Relaxed structures from a DFT study of these cases:
- Rh in place of one Ni atom 0.2 Å below the Al/Ni-terminated NiAl(110) surface
- Rh in place of one Ni atom 2.1 Å below the Al/Ni-terminated NiAl(110) surface
- Rh in place of one Ni atom 4.2 Å below the Al/Ni-terminated NiAl(110) surface

They can include metastable forms, forms that only their symmetry keeps from distorting, and reference structures, such as a clean host or a free molecule. Many lattices were held, and may come from another functional. Learned potentials proposed many of the starting structures, and made any amorphous part.

A slab (36 Al, 35 Ni and 1 Rh atoms), relaxed in rev-vdW-DF2 with the first 24 atoms held:
72
Lattice="8.6358 0 0 -2.8786 8.1419 0 0 0 23.7" pbc="T T F"
Ni 0 0 5.5
Al 6.237 0.678 5.5
Ni 3.838 1.357 5.5
Al 1.439 2.035 5.5
Ni -0.96 2.714 5.5
Al 5.277 3.392 5.5
Ni 2.879 4.071 5.5
Al 0.48 4.75 5.5
Ni -1.919 5.428 5.5
Al 4.318 6.106 5.5
Ni 1.919 6.785 5.5
Al -0.48 7.463 5.5
Al 4.318 0 7.535
Ni 1.919 0.678 7.535
Al -0.48 1.357 7.535
Ni 5.757 2.035 7.535
Al 3.358 2.714 7.535
Ni 0.959 3.392 7.535
Al -1.439 4.071 7.535
Ni 4.798 4.75 7.535
Al 2.399 5.428 7.535
Ni 0 6.106 7.535
Al -2.399 6.785 7.535
Ni 3.838 7.463 7.535
Al 6.238 0.678 9.566
Ni 3.838 1.356 9.564
Al 1.439 2.035 9.568
Ni -0.959 2.716 9.564
Al 5.277 3.393 9.567
Ni 2.877 4.072 9.562
Al 0.479 4.75 9.567
Ni 6.715 5.428 9.562
Al 4.318 6.107 9.568
Ni 1.921 6.784 9.562
Al -0.479 7.462 9.567
Ni -2.876 8.14 9.562
Ni 1.922 0.676 11.607
Al -0.478 1.356 11.595
Ni 5.757 2.034 11.603
Al 3.357 2.714 11.595
Ni 0.956 3.395 11.607
Al -1.44 4.074 11.6
Ni 4.798 4.75 11.606
Al 2.396 5.43 11.6
Ni 0 6.106 11.61
Al -2.396 6.783 11.6
Ni 3.838 7.463 11.606
Al 1.44 8.138 11.6
Ni 8.634 0 13.611
Al 6.237 0.679 13.639
Ni 3.842 1.36 13.613
Al 1.439 2.035 13.63
Ni 7.673 2.711 13.613
Al 5.278 3.391 13.639
Ni 2.881 4.07 13.61
Al 0.481 4.746 13.642
Ni 6.701 5.423 13.625
Al 4.318 6.106 13.644
Ni 1.935 6.789 13.625
Al -0.481 7.466 13.641
Ni 1.907 0.709 15.57
Ni 5.757 2.035 15.564
Ni 0.973 3.362 15.57
Ni 4.798 4.745 15.57
Rh 0 6.106 15.642
Ni 3.838 7.467 15.57
Al 4.33 0.032 15.784
Al 8.148 1.355 15.76
Al 3.367 2.717 15.76
Al 7.185 4.039 15.783
Al 2.432 5.413 15.784
Al 6.204 6.8 15.785

A slab (36 Al, 35 Ni and 1 Rh atoms), relaxed in rev-vdW-DF2 with the first 24 atoms held:
72
Lattice="8.6358 0 0 -2.8786 8.1419 0 0 0 23.7" pbc="T T F"
Ni 0 0 5.5
Al 6.237 0.678 5.5
Ni 3.838 1.357 5.5
Al 1.439 2.035 5.5
Ni -0.96 2.714 5.5
Al 5.277 3.392 5.5
Ni 2.879 4.071 5.5
Al 0.48 4.75 5.5
Ni -1.919 5.428 5.5
Al 4.318 6.106 5.5
Ni 1.919 6.785 5.5
Al -0.48 7.463 5.5
Al 4.318 0 7.535
Ni 1.919 0.678 7.535
Al -0.48 1.357 7.535
Ni 5.757 2.035 7.535
Al 3.358 2.714 7.535
Ni 0.959 3.392 7.535
Al -1.439 4.071 7.535
Ni 4.798 4.75 7.535
Al 2.399 5.428 7.535
Ni 0 6.106 7.535
Al -2.399 6.785 7.535
Ni 3.838 7.463 7.535
Ni 0 0 9.566
Al 6.239 0.681 9.568
Ni 3.84 1.351 9.558
Al 1.44 2.035 9.57
Ni -0.952 2.716 9.571
Al 5.28 3.391 9.57
Ni 2.879 4.071 9.554
Al 0.478 4.751 9.57
Ni 6.71 5.426 9.571
Al 4.317 6.107 9.57
Ni 1.918 6.791 9.558
Al -0.482 7.461 9.568
Al 4.318 0 11.604
Ni 1.917 0.669 11.611
Al -0.477 1.357 11.605
Ni 5.765 2.03 11.61
Al 3.366 2.694 11.577
Ni 0.957 3.391 11.612
Al -1.439 4.07 11.605
Ni 4.8 4.75 11.612
Al 2.391 5.448 11.577
Ni -0.008 6.112 11.61
Al 6.233 6.785 11.605
Ni 3.84 7.472 11.611
Ni 0 -0.001 13.632
Ni 3.839 1.352 13.627
Ni 7.677 2.707 13.63
Rh 2.878 4.071 13.628
Ni -1.921 5.434 13.63
Ni 1.917 6.789 13.627
Al 6.235 0.677 13.656
Al 1.422 2.007 13.66
Al 5.311 3.383 13.659
Al 0.445 4.758 13.658
Al 4.334 6.134 13.66
Al -0.478 7.464 13.656
Ni 1.916 0.667 15.596
Ni 5.761 2.032 15.593
Ni 0.951 3.394 15.592
Ni 4.805 4.748 15.592
Ni -0.005 6.109 15.593
Ni 3.84 7.473 15.596
Al 4.317 0 15.772
Al -0.475 1.362 15.784
Al 3.364 2.688 15.81
Al 7.195 4.071 15.789
Al 2.391 5.454 15.81
Al 6.231 6.779 15.785

A slab (36 Al, 35 Ni and 1 Rh atoms), relaxed in rev-vdW-DF2 with the first 24 atoms held:
72
Lattice="8.6358 0 0 -2.8786 8.1419 0 0 0 23.7" pbc="T T F"
Ni 0 0 5.5
Al 6.237 0.678 5.5
Ni 3.838 1.357 5.5
Al 1.439 2.035 5.5
Ni -0.96 2.714 5.5
Al 5.277 3.392 5.5
Ni 2.879 4.071 5.5
Al 0.48 4.75 5.5
Ni -1.919 5.428 5.5
Al 4.318 6.106 5.5
Ni 1.919 6.785 5.5
Al -0.48 7.463 5.5
Al 4.318 0 7.535
Ni 1.919 0.678 7.535
Al -0.48 1.357 7.535
Ni 5.757 2.035 7.535
Al 3.358 2.714 7.535
Ni 0.959 3.392 7.535
Al -1.439 4.071 7.535
Ni 4.798 4.75 7.535
Al 2.399 5.428 7.535
Ni 0 6.106 7.535
Al -2.399 6.785 7.535
Ni 3.838 7.463 7.535
Al 5.286 3.368 9.547
Al 4.31 6.131 9.548
Ni 0.005 0.008 9.563
Al 6.237 0.678 9.577
Ni 3.834 1.349 9.563
Al 1.443 2.038 9.57
Ni -0.952 2.71 9.562
Ni 2.886 4.074 9.576
Al 0.48 4.749 9.57
Ni 6.711 5.425 9.576
Ni 1.912 6.788 9.562
Al -0.482 7.461 9.57
Al 4.319 0.001 11.608
Ni 1.92 0.678 11.613
Al -0.479 1.356 11.608
Ni 5.76 2.031 11.627
Al 3.343 2.68 11.612
Ni 0.963 3.384 11.612
Al -1.402 4.058 11.611
Rh 4.798 4.749 11.623
Al 2.362 5.441 11.611
Ni -0.002 6.114 11.612
Al -2.383 6.819 11.613
Ni 3.836 7.467 11.628
Ni 0 0.011 13.643
Ni 3.84 1.345 13.643
Ni -0.95 2.706 13.641
Ni 2.881 4.073 13.637
Ni 6.716 5.426 13.636
Ni 1.912 6.792 13.641
Al 6.238 0.678 13.669
Al 1.446 2.036 13.654
Al 5.287 3.369 13.701
Al 0.481 4.749 13.651
Al 4.31 6.129 13.701
Al -0.484 7.462 13.654
Ni 1.92 0.678 15.585
Ni 5.764 2.021 15.613
Ni 0.968 3.396 15.578
Ni 4.799 4.749 15.611
Ni -0.007 6.102 15.578
Ni 3.834 7.477 15.613
Al -0.472 1.361 15.788
Al 3.36 2.71 15.782
Al -1.435 4.066 15.78
Al 2.396 5.433 15.78
Al -2.399 6.788 15.782
Al 1.433 8.138 15.788
